Relaxed structures from a DFT study of the Σ43 (335)[1-10] symmetric tilt grain boundary in CsCl-type RhAl

They can include metastable forms and reference structures, such as a clean host or a free molecule. Learned potentials proposed many of the starting structures, and made any amorphous part.

One form of the boundary (54 Al and 54 Rh atoms), relaxed in r2SCAN:
108
Lattice="4.2123 0 0 2.1061 13.8109 0 0 0 25.185" pbc="T T T"
Rh 3.159 0.825 0.113
Al 3.159 3.401 0.476
Rh 3.159 5.928 0.624
Al 3.159 8.472 0.723
Rh 3.159 11.028 0.879
Al 3.159 13.661 1.202
Rh 1.053 2.436 1.563
Al 1.053 4.957 1.856
Rh 5.265 7.511 1.887
Al 5.265 10.05 2.014
Rh 5.265 12.649 2.169
Al 3.159 1.474 2.697
Rh 3.159 3.946 3.068
Al 3.159 6.525 3.178
Rh 3.159 9.079 3.209
Al 3.159 11.662 3.32
Rh 1.053 0.48 3.647
Al 1.053 2.952 4.265
Rh 1.053 5.576 4.297
Al 5.265 8.137 4.368
Rh 5.265 10.72 4.371
Al 5.265 13.261 4.509
Rh 3.159 1.921 5.713
Al 3.159 4.624 5.713
Rh 3.159 7.242 5.713
Al 3.159 9.818 5.713
Rh 3.159 12.317 5.713
Al 5.265 13.261 6.918
Rh 1.053 5.576 7.129
Al 5.265 8.137 7.059
Rh 5.265 10.72 7.056
Al 1.053 2.952 7.162
Rh 1.053 0.48 7.78
Al 3.159 11.662 8.107
Al 3.159 6.525 8.249
Rh 3.159 9.079 8.218
Rh 3.159 3.946 8.359
Al 3.159 1.474 8.73
Rh 5.265 12.649 9.258
Al 5.265 10.05 9.413
Rh 5.265 7.511 9.539
Al 1.053 4.957 9.571
Rh 1.053 2.436 9.864
Al 3.159 13.661 10.225
Rh 3.159 11.028 10.548
Al 3.159 8.472 10.704
Rh 3.159 5.928 10.803
Al 3.159 3.401 10.951
Rh 3.159 0.825 11.314
Al 5.265 12 11.678
Rh 5.265 9.446 11.896
Al 1.053 6.905 12.01
Rh 1.053 4.365 12.124
Al 1.053 1.81 12.341
Rh 3.159 12.986 12.705
Al 3.159 10.41 13.069
Rh 3.159 7.883 13.216
Al 3.159 5.339 13.315
Rh 3.159 2.783 13.471
Al 3.159 0.15 13.795
Rh 5.265 11.375 14.156
Al 5.265 8.854 14.448
Rh 1.053 6.3 14.48
Al 1.053 3.761 14.607
Rh 1.053 1.162 14.761
Al 3.159 12.337 15.289
Rh 3.159 9.865 15.66
Rh 3.159 4.732 15.801
Al 3.159 7.286 15.771
Al 3.159 2.149 15.912
Rh 5.265 13.331 16.24
Rh 5.265 8.235 16.89
Al 5.265 10.859 16.857
Rh 1.053 3.091 16.963
Al 1.053 5.674 16.96
Al 1.053 0.55 17.101
Rh 3.159 1.494 18.306
Al 3.159 3.992 18.306
Rh 3.159 6.569 18.306
Al 3.159 9.187 18.306
Rh 3.159 11.889 18.306
Al 1.053 0.55 19.51
Rh 1.053 3.091 19.648
Al 1.053 5.674 19.652
Rh 5.265 8.235 19.722
Al 5.265 10.859 19.754
Rh 5.265 13.331 20.372
Al 3.159 2.149 20.699
Rh 3.159 4.732 20.811
Al 3.159 7.286 20.841
Rh 3.159 9.865 20.952
Al 3.159 12.337 21.323
Rh 1.053 1.162 21.851
Al 1.053 3.761 22.005
Rh 1.053 6.3 22.132
Al 5.265 8.854 22.164
Rh 5.265 11.375 22.456
Al 3.159 0.15 22.817
Rh 3.159 2.783 23.141
Al 3.159 5.339 23.297
Rh 3.159 7.883 23.396
Al 3.159 10.41 23.543
Rh 3.159 12.986 23.907
Al 1.053 1.81 24.27
Rh 1.053 4.365 24.488
Al 1.053 6.905 24.602
Rh 5.265 9.446 24.716
Al 5.265 12 24.934

One form of the boundary (108 Al and 108 Rh atoms), relaxed in r2SCAN:
216
Lattice="8.4246 0 0 2.1061 13.8109 0 0 0 25.2666" pbc="T T T"
Rh 4.216 10.332 0.197
Rh 8.422 10.346 0.193
Al 4.215 12.862 0.418
Al 8.422 12.865 0.419
Rh 2.108 1.58 0.532
Rh 6.318 1.575 0.534
Al 2.11 4.137 0.673
Al 6.315 4.148 0.684
Rh 2.117 6.73 0.92
Rh 6.31 6.744 0.983
Al 2.104 9.384 1.363
Al 6.324 9.363 1.36
Rh 2.105 11.921 1.558
Rh 6.317 11.899 1.579
Al 4.212 0.621 1.737
Al 8.421 0.623 1.737
Rh 4.22 3.179 1.793
Rh 8.419 3.176 1.794
Al 8.423 5.73 1.961
Al 4.221 5.773 2.071
Rh 8.417 8.391 2.346
Rh 4.229 8.385 2.378
Al 4.213 10.915 2.851
Al 8.433 10.893 2.871
Al 2.106 2.211 3.039
Al 6.314 2.22 3.039
Rh 4.208 13.459 2.954
Rh 8.422 13.451 2.959
Rh 2.118 4.75 3.107
Rh 6.307 4.78 3.129
Al 2.145 7.335 3.282
Al 6.281 7.445 3.551
Rh 2.149 9.991 3.83
Rh 6.308 9.935 3.918
Rh 4.209 1.296 4.147
Rh 8.42 1.305 4.149
Al 2.099 12.489 4.135
Al 6.315 12.491 4.138
Al 4.213 3.836 4.222
Al 8.422 3.86 4.223
Rh 8.411 6.411 4.236
Rh 4.221 6.38 4.487
Al 2.102 0.365 5.524
Al 6.313 0.351 5.524
Rh 2.102 2.931 5.528
Rh 6.321 2.918 5.527
Al 6.348 5.497 5.533
Rh 1.901 7.955 5.523
Al 4.309 8.919 5.504
Al 8.054 8.877 5.522
Rh 4.208 11.593 5.518
Rh 8.395 11.562 5.527
Al 2.085 5.492 5.559
Al 8.418 3.821 6.85
Al 4.209 3.894 6.816
Rh 8.385 6.387 6.811
Rh 4.209 1.293 6.893
Rh 8.418 1.275 6.9
Al 2.1 12.457 6.915
Al 6.311 12.463 6.905
Rh 6.281 9.878 7.107
Rh 2.144 9.957 7.219
Al 6.213 7.384 7.512
Al 2.217 7.269 7.714
Rh 6.303 4.757 7.925
Al 2.105 2.182 8.011
Al 6.314 2.199 8.012
Rh 2.108 4.716 7.959
Rh 4.211 13.432 8.088
Rh 8.416 13.427 8.086
Al 4.208 10.884 8.194
Al 8.424 10.861 8.166
Rh 4.224 8.339 8.674
Rh 8.421 8.356 8.677
Al 4.221 5.759 8.908
Al 8.423 5.685 9.083
Rh 4.22 3.161 9.239
Al 4.212 0.596 9.302
Al 8.422 0.586 9.31
Rh 8.421 3.117 9.274
Rh 2.103 11.888 9.487
Rh 6.316 11.867 9.455
Al 2.099 9.345 9.675
Al 6.328 9.331 9.668
Rh 2.119 6.701 10.101
Rh 6.304 6.713 10.051
Al 2.108 4.1 10.376
Al 6.315 4.112 10.359
Rh 2.121 1.541 10.517
Rh 6.308 1.541 10.521
Al 4.214 12.828 10.626
Al 8.421 12.831 10.624
Rh 8.421 10.313 10.846
Rh 4.215 10.31 10.853
Al 4.224 7.71 11.127
Al 8.413 7.726 11.089
Rh 4.213 5.097 11.458
Rh 8.42 5.093 11.486
Al 4.215 2.521 11.697
Al 8.422 2.512 11.709
Rh 2.106 13.794 11.838
Rh 6.319 13.789 11.841
Al 2.108 11.262 11.975
Al 6.316 11.256 11.97
Rh 2.107 8.687 12.185
Rh 6.318 8.681 12.206
Al 6.302 6.069 12.546
Al 2.119 6.055 12.565
Rh 2.108 3.465 12.826
Rh 6.315 3.479 12.83
Al 2.109 0.946 13.053
Al 6.316 0.949 13.051
Rh 4.213 12.236 13.167
Rh 8.423 12.231 13.165
Al 4.216 9.663 13.317
Al 8.421 9.674 13.307
Rh 4.221 7.067 13.616
Rh 8.414 7.081 13.554
Al 4.206 4.448 13.994
Al 8.426 4.427 13.996
Rh 4.214 1.912 14.213
Rh 8.425 1.89 14.191
Rh 2.112 10.635 14.427
Rh 6.31 10.632 14.426
Al 2.109 13.188 14.37
Al 6.319 13.19 14.371
Al 2.108 8.081 14.594
Al 6.31 8.038 14.704
Rh 2.114 5.42 14.979
Rh 6.302 5.425 15.011
Al 2.098 2.918 15.504
Al 6.318 2.896 15.484
Rh 2.109 0.36 15.592
Rh 6.323 0.352 15.588
Rh 8.412 9.061 15.74
Al 4.217 11.591 15.673
Al 8.425 11.6 15.672
Rh 4.224 9.03 15.762
Al 8.386 6.476 15.916
Al 4.25 6.366 16.184
Rh 8.382 3.82 16.463
Rh 4.223 3.876 16.551
Al 4.216 1.32 16.771
Al 8.432 1.321 16.768
Rh 2.111 12.505 16.782
Rh 6.322 12.515 16.781
Rh 2.12 7.4 16.869
Al 2.109 9.951 16.856
Al 6.318 9.975 16.855
Rh 6.31 7.431 17.12
Al 6.222 4.892 18.138
Rh 2.135 2.249 18.16
Rh 6.323 2.218 18.152
Al 2.477 4.934 18.156
Rh 8.63 5.856 18.156
Al 4.182 8.314 18.166
Al 8.446 8.319 18.192
Rh 4.21 10.893 18.16
Rh 8.428 10.88 18.161
Al 8.429 13.446 18.158
Al 4.218 13.46 18.158
Rh 2.146 7.424 19.444
Al 6.322 9.917 19.449
Al 4.22 1.348 19.538
Al 8.431 1.354 19.548
Al 2.113 9.99 19.483
Rh 2.113 12.536 19.533
Rh 6.322 12.518 19.526
Rh 4.249 3.933 19.74
Rh 8.387 3.854 19.852
Al 4.317 6.427 20.146
Al 8.314 6.542 20.347
Rh 4.227 9.054 20.558
Rh 8.422 9.095 20.592
Al 4.217 11.612 20.645
Al 8.426 11.629 20.644
Rh 2.114 0.384 20.72
Rh 6.32 0.379 20.721
Al 2.107 2.95 20.799
Al 6.322 2.927 20.827
Rh 2.11 5.455 21.31
Rh 6.307 5.472 21.307
Al 6.309 8.052 21.541
Al 2.108 8.126 21.717
Rh 2.11 10.694 21.907
Rh 6.31 10.65 21.873
Al 2.109 13.225 21.943
Al 6.319 13.215 21.936
Rh 4.215 1.944 22.088
Rh 8.428 1.923 22.12
Al 4.203 4.48 22.302
Al 8.432 4.466 22.309
Rh 4.227 7.098 22.685
Rh 8.412 7.11 22.734
Al 4.216 9.699 22.992
Al 8.422 9.711 23.009
Rh 4.223 12.27 23.154
Rh 8.41 12.27 23.151
Al 2.11 0.98 23.258
Al 6.316 0.983 23.26
Rh 2.11 3.498 23.479
Rh 6.316 3.5 23.486
Al 2.117 6.085 23.722
Al 6.307 6.101 23.761
Rh 2.111 8.718 24.119
Rh 6.318 8.714 24.091
Al 2.109 11.299 24.343
Al 6.316 11.289 24.331
Rh 4.212 0.022 24.475
Rh 8.424 0.017 24.472
Al 8.423 2.549 24.608
Al 4.215 2.554 24.604
Rh 4.212 5.13 24.839
Rh 8.424 5.124 24.818
Al 4.229 7.742 25.179
Al 8.411 7.756 25.198

One form of the boundary (50 Al and 50 Rh atoms), relaxed in r2SCAN:
100
Lattice="4.2123 0 0 2.1061 13.8109 0 0 0 23.4139" pbc="T T T"
Rh 4.212 11.183 0.103
Al 2.106 0.014 0.367
Rh 2.106 2.653 0.617
Al 2.106 5.198 0.879
Rh 2.106 7.697 1.04
Al 2.106 10.222 1.235
Rh 2.106 12.816 1.431
Al 4.212 1.684 1.735
Rh 4.212 4.25 2.016
Al 4.212 6.747 2.291
Rh 4.212 9.269 2.379
Al 4.212 11.825 2.547
Rh 2.106 0.657 2.711
Al 2.106 3.292 3.164
Rh 2.106 5.759 3.502
Al 2.106 8.306 3.651
Rh 2.106 10.859 3.719
Al 2.106 13.467 3.844
Rh 4.212 2.315 4.159
Al 4.212 4.773 4.751
Rh 4.212 7.361 4.782
Al 4.212 9.919 4.865
Rh 4.212 12.52 4.878
Al 2.106 1.295 5.027
Rh 4.212 0.31 6.215
Al 2.106 6.412 6.211
Rh 2.106 9.017 6.213
Al 2.106 11.603 6.212
Rh 2.106 3.728 6.361
Al 2.106 1.237 7.42
Rh 4.212 12.495 7.548
Rh 4.212 7.352 7.642
Al 4.212 9.9 7.562
Al 4.212 4.754 7.697
Rh 4.212 2.278 8.278
Al 2.106 13.442 8.588
Rh 2.106 10.84 8.71
Al 2.106 8.291 8.773
Rh 2.106 5.745 8.92
Al 2.106 3.275 9.241
Rh 2.106 0.629 9.731
Al 4.212 11.802 9.882
Rh 4.212 9.246 10.047
Al 4.212 6.721 10.133
Rh 4.212 4.224 10.411
Al 4.212 1.66 10.7
Rh 2.106 12.791 11.003
Al 2.106 10.198 11.193
Rh 2.106 7.669 11.378
Al 2.106 5.169 11.546
Rh 2.106 2.628 11.81
Al 4.212 13.797 12.074
Rh 4.212 11.158 12.324
Al 4.212 8.613 12.586
Rh 4.212 6.114 12.746
Al 4.212 3.589 12.942
Rh 4.212 0.995 13.137
Al 2.106 12.127 13.442
Rh 2.106 9.561 13.723
Al 2.106 7.064 13.998
Rh 2.106 4.542 14.086
Al 2.106 1.986 14.254
Rh 4.212 13.154 14.417
Al 4.212 10.519 14.871
Rh 4.212 8.052 15.209
Rh 4.212 2.952 15.426
Al 4.212 5.505 15.358
Al 4.212 0.344 15.551
Rh 2.106 11.496 15.865
Rh 2.106 6.45 16.489
Al 2.106 9.038 16.458
Rh 2.106 1.291 16.585
Al 2.106 3.892 16.572
Al 4.212 12.516 16.734
Al 4.212 2.208 17.919
Rh 4.212 4.794 17.92
Al 4.212 7.399 17.918
Rh 2.106 13.501 17.922
Rh 4.212 10.083 18.068
Al 4.212 12.574 19.127
Rh 2.106 1.315 19.255
Al 2.106 3.911 19.269
Rh 2.106 6.459 19.349
Al 2.106 9.057 19.404
Rh 2.106 11.533 19.985
Al 4.212 0.369 20.295
Rh 4.212 2.97 20.417
Al 4.212 5.52 20.48
Rh 4.212 8.066 20.627
Al 4.212 10.536 20.948
Rh 4.212 13.182 21.438
Al 2.106 2.009 21.589
Rh 2.106 4.565 21.754
Al 2.106 7.089 21.84
Rh 2.106 9.587 22.118
Al 2.106 12.151 22.407
Rh 4.212 1.019 22.71
Al 4.212 3.613 22.9
Rh 4.212 6.142 23.085
Al 4.212 8.642 23.253

One form of the boundary (54 Al and 54 Rh atoms), relaxed in r2SCAN:
108
Lattice="4.2123 0 0 2.1061 13.8109 0 0 0 25.1746" pbc="T T T"
Rh 4.212 10.295 0.233
Al 4.212 12.817 0.44
Rh 2.106 1.542 0.527
Al 2.106 4.109 0.64
Rh 2.106 6.708 0.965
Al 2.106 9.329 1.411
Rh 2.106 11.851 1.611
Al 4.212 0.585 1.735
Rh 4.212 3.147 1.771
Al 4.212 5.718 1.986
Rh 4.212 8.33 2.383
Al 4.212 10.86 2.894
Al 2.106 2.178 3.014
Rh 4.212 13.429 2.953
Rh 2.106 4.736 3.082
Al 2.106 7.383 3.464
Rh 2.106 9.892 3.964
Rh 4.212 1.271 4.14
Al 2.106 12.463 4.133
Al 4.212 3.778 4.189
Rh 4.212 6.302 4.391
Al 2.106 0.378 5.521
Rh 2.106 2.903 5.503
Al 2.106 5.351 5.459
Al 4.212 9.14 5.546
Rh 4.212 11.658 5.48
Rh 2.106 7.719 5.895
Al 4.212 3.811 6.813
Al 4.212 6.642 6.772
Rh 4.212 1.315 6.9
Al 2.106 12.539 6.904
Rh 2.106 10.091 7.13
Rh 2.106 4.876 7.864
Al 2.106 2.268 8.001
Rh 4.212 13.489 8.084
Al 4.212 10.921 8.169
Rh 4.212 8.303 8.535
Al 4.212 5.739 9.114
Rh 4.212 3.207 9.234
Al 4.212 0.636 9.299
Rh 2.106 11.924 9.449
Al 2.106 9.297 9.521
Rh 2.106 6.739 10.04
Al 2.106 4.161 10.341
Rh 2.106 1.601 10.498
Al 4.212 12.867 10.595
Rh 4.212 10.329 10.768
Al 4.212 7.763 11.035
Rh 4.212 5.114 11.486
Al 4.212 2.561 11.692
Rh 4.212 0.029 11.816
Al 2.106 11.283 11.902
Rh 2.106 8.723 12.129
Al 2.106 6.117 12.5
Rh 2.106 3.516 12.82
Al 2.106 0.994 13.028
Rh 4.212 12.269 13.115
Al 4.212 9.702 13.228
Rh 4.212 7.103 13.552
Al 4.212 4.482 13.998
Rh 4.212 1.96 14.199
Al 2.106 13.226 14.323
Rh 2.106 10.663 14.359
Al 2.106 8.093 14.573
Rh 2.106 5.481 14.97
Rh 2.106 0.382 15.54
Al 2.106 2.951 15.482
Al 4.212 11.633 15.602
Rh 4.212 9.075 15.669
Al 4.212 6.428 16.051
Rh 4.212 3.919 16.552
Al 4.212 1.348 16.72
Rh 2.106 12.54 16.727
Al 2.106 10.033 16.777
Rh 2.106 7.509 16.978
Al 4.212 8.46 18.047
Rh 2.106 2.153 18.067
Al 2.106 4.671 18.133
Rh 4.212 10.908 18.09
Al 4.212 13.433 18.109
Rh 4.212 6.092 18.482
Al 2.106 7.168 19.36
Al 2.106 9.999 19.401
Al 4.212 1.272 19.491
Rh 2.106 12.496 19.488
Rh 4.212 3.72 19.718
Rh 4.212 8.935 20.451
Al 4.212 11.543 20.588
Rh 2.106 0.322 20.672
Al 2.106 2.89 20.756
Rh 2.106 5.508 21.123
Al 2.106 8.071 21.701
Rh 2.106 10.604 21.821
Al 2.106 13.175 21.886
Rh 4.212 1.887 22.036
Al 4.212 4.514 22.109
Rh 4.212 7.072 22.627
Al 4.212 9.65 22.928
Rh 4.212 12.21 23.085
Al 2.106 0.944 23.183
Rh 2.106 3.482 23.355
Al 2.106 6.048 23.622
Rh 2.106 8.697 24.073
Al 2.106 11.25 24.28
Rh 2.106 13.782 24.403
Al 4.212 2.528 24.489
Rh 4.212 5.088 24.716
Al 4.212 7.694 25.087

The cleaved cell (54 Al and 54 Rh atoms), relaxed in r2SCAN:
108
Lattice="4.2123 0 0 2.1061 13.8109 0 0 0 38.185" pbc="T T F"
Rh 3.16 12.203 6.954
Al 3.16 9.765 7.113
Rh 3.16 7.215 7.392
Al 3.16 4.655 7.494
Rh 3.16 2.105 7.782
Al 5.266 13.281 7.802
Rh 5.266 10.66 8.199
Al 5.266 8.127 8.297
Rh 1.054 5.56 8.581
Al 1.054 3 8.673
Rh 1.054 0.439 9.032
Al 3.16 11.697 9.284
Rh 3.16 9.128 9.589
Al 3.16 6.575 9.726
Rh 3.16 4.004 9.962
Al 3.16 1.406 10.106
Rh 5.266 12.642 10.44
Al 5.266 10.088 10.647
Rh 5.266 7.545 10.91
Al 1.054 4.977 11.019
Rh 1.054 2.404 11.275
Al 3.16 13.633 11.47
Rh 3.16 11.049 11.813
Al 3.16 8.504 12.047
Rh 3.16 5.942 12.223
Al 3.16 3.368 12.384
Rh 3.16 0.783 12.639
Al 5.266 12.008 12.916
Rh 5.266 9.468 13.209
Al 5.266 6.922 13.373
Rh 1.054 4.359 13.532
Al 1.054 1.766 13.695
Rh 3.16 12.972 14.003
Al 3.16 10.42 14.355
Rh 3.16 7.887 14.558
Al 3.16 5.332 14.701
Rh 3.16 2.752 14.841
Al 3.16 0.118 15.116
Rh 5.266 11.368 15.462
Rh 1.054 6.301 15.848
Al 5.266 8.858 15.775
Al 1.054 3.742 15.973
Rh 1.054 1.129 16.109
Al 3.16 12.327 16.573
Rh 3.16 9.854 16.98
Al 3.16 7.28 17.12
Rh 3.16 4.715 17.164
Al 3.16 2.114 17.266
Rh 5.266 13.299 17.574
Rh 5.266 8.224 18.234
Al 5.266 10.841 18.193
Rh 1.054 3.06 18.31
Al 1.054 5.656 18.315
Al 1.054 0.499 18.45
Rh 3.16 1.464 19.653
Al 3.16 3.971 19.654
Rh 3.16 6.559 19.658
Al 3.16 9.183 19.654
Rh 3.16 11.858 19.755
Al 1.054 0.538 20.862
Rh 1.054 3.079 20.986
Al 1.054 5.67 20.996
Rh 5.266 8.234 21.064
Al 5.266 10.852 21.123
Rh 5.266 13.325 21.734
Al 3.16 2.136 22.047
Rh 3.16 4.726 22.146
Al 3.16 7.291 22.189
Rh 3.16 9.863 22.319
Al 3.16 12.334 22.701
Rh 1.054 1.152 23.195
Al 1.054 3.754 23.335
Rh 1.054 6.312 23.456
Al 5.266 8.871 23.524
Rh 5.266 11.381 23.835
Al 3.16 0.142 24.192
Rh 3.16 2.772 24.478
Al 3.16 5.349 24.615
Rh 3.16 7.917 24.724
Al 3.16 10.432 24.95
Rh 3.16 12.987 25.272
Al 1.054 1.783 25.61
Rh 1.054 4.366 25.778
Al 5.266 6.937 25.92
Rh 5.266 9.475 26.092
Al 5.266 12.017 26.359
Rh 3.16 0.798 26.666
Al 3.16 3.4 26.976
Rh 3.16 5.981 27.063
Al 3.16 8.52 27.296
Rh 3.16 11.065 27.472
Al 3.16 13.628 27.791
Rh 1.054 2.39 28.025
Al 1.054 4.988 28.261
Rh 5.266 7.56 28.366
Al 5.266 10.111 28.63
Rh 5.266 12.667 28.808
Al 3.16 1.486 29.3
Rh 3.16 3.98 29.402
Al 3.16 6.555 29.686
Rh 3.16 9.099 29.764
Al 3.16 11.656 30.093
Rh 1.054 0.426 30.212
Al 1.054 3.018 30.546
Rh 1.054 5.638 30.574
Al 5.266 8.199 30.831
Rh 5.266 10.76 30.982
Al 5.266 13.313 31.231

The cleaved cell (54 Al and 54 Rh atoms), relaxed in r2SCAN:
108
Lattice="4.2123 0 0 2.1061 13.8109 0 0 0 38.185" pbc="T T F"
Rh 3.16 1.932 6.861
Al 5.266 13.298 7.026
Rh 5.266 10.74 7.347
Al 5.266 8.199 7.478
Al 1.054 3.025 7.698
Rh 1.054 5.672 7.739
Rh 1.054 0.384 8.103
Al 3.16 11.658 8.237
Rh 3.16 9.097 8.564
Al 3.16 6.557 8.667
Rh 3.16 4.006 8.943
Al 3.16 1.436 9.178
Rh 5.266 12.662 9.51
Al 5.266 10.106 9.698
Rh 5.266 7.555 9.958
Al 1.054 4.975 10.055
Rh 1.054 2.396 10.318
Al 3.16 13.623 10.537
Rh 3.16 11.061 10.853
Al 3.16 8.516 11.033
Rh 3.16 5.969 11.259
Al 3.16 3.401 11.366
Rh 3.16 0.791 11.688
Al 5.266 12.015 11.967
Rh 5.266 9.47 12.233
Al 5.266 6.93 12.406
Rh 1.054 4.368 12.561
Al 1.054 1.781 12.729
Rh 3.16 12.981 13.064
Al 3.16 10.427 13.378
Rh 3.16 7.908 13.596
Al 3.16 5.345 13.719
Rh 3.16 2.769 13.862
Al 3.16 0.132 14.155
Rh 5.266 11.373 14.496
Al 5.266 8.864 14.804
Rh 1.054 6.31 14.877
Al 1.054 3.751 15.001
Rh 1.054 1.147 15.144
Al 3.16 12.328 15.631
Rh 3.16 9.855 16.008
Al 3.16 7.286 16.142
Rh 3.16 4.723 16.19
Al 3.16 2.132 16.291
Rh 5.266 13.315 16.606
Al 5.266 10.843 17.207
Rh 1.054 3.076 17.35
Al 1.054 5.667 17.338
Rh 5.266 8.23 17.267
Al 1.054 0.532 17.475
Rh 3.16 11.853 18.586
Rh 3.16 1.463 18.684
Al 3.16 3.97 18.682
Rh 3.16 6.558 18.677
Al 3.16 9.18 18.678
Al 1.054 0.503 19.887
Rh 1.054 3.062 20.026
Al 1.054 5.658 20.02
Rh 5.266 8.228 20.099
Al 5.266 10.846 20.137
Rh 5.266 13.305 20.768
Al 3.16 2.118 21.072
Rh 3.16 4.717 21.172
Al 3.16 7.282 21.21
Rh 3.16 9.859 21.35
Al 3.16 12.33 21.757
Rh 1.054 1.133 22.229
Al 1.054 3.742 22.365
Rh 1.054 6.3 22.49
Al 5.266 8.859 22.554
Rh 5.266 11.369 22.873
Al 3.16 0.128 23.226
Rh 3.16 2.758 23.499
Al 3.16 5.333 23.635
Rh 3.16 7.892 23.766
Al 3.16 10.419 23.972
Rh 3.16 12.975 24.329
Al 1.054 1.769 24.641
Rh 1.054 4.357 24.815
Al 5.266 6.921 24.96
Rh 5.266 9.459 25.127
Al 5.266 12.008 25.408
Rh 3.16 0.794 25.707
Al 3.16 3.369 25.967
Rh 3.16 5.946 26.108
Al 3.16 8.5 26.282
Rh 3.16 11.044 26.504
Al 3.16 13.631 26.845
Rh 1.054 2.402 27.068
Al 1.054 4.972 27.315
Rh 5.266 7.527 27.44
Al 5.266 10.088 27.678
Rh 5.266 12.64 27.869
Al 3.16 1.414 28.332
Rh 3.16 3.968 28.424
Al 3.16 6.59 28.602
Rh 3.16 9.134 28.732
Al 3.16 11.694 29.021
Rh 1.054 0.476 29.262
Al 1.054 2.951 29.592
Rh 1.054 5.504 29.774
Al 5.266 8.143 30.043
Rh 5.266 10.675 30.114
Al 5.266 13.312 30.486
Al 3.16 4.847 30.803
Rh 3.16 7.294 30.941
Al 3.16 9.836 31.21
Rh 3.16 12.271 31.324
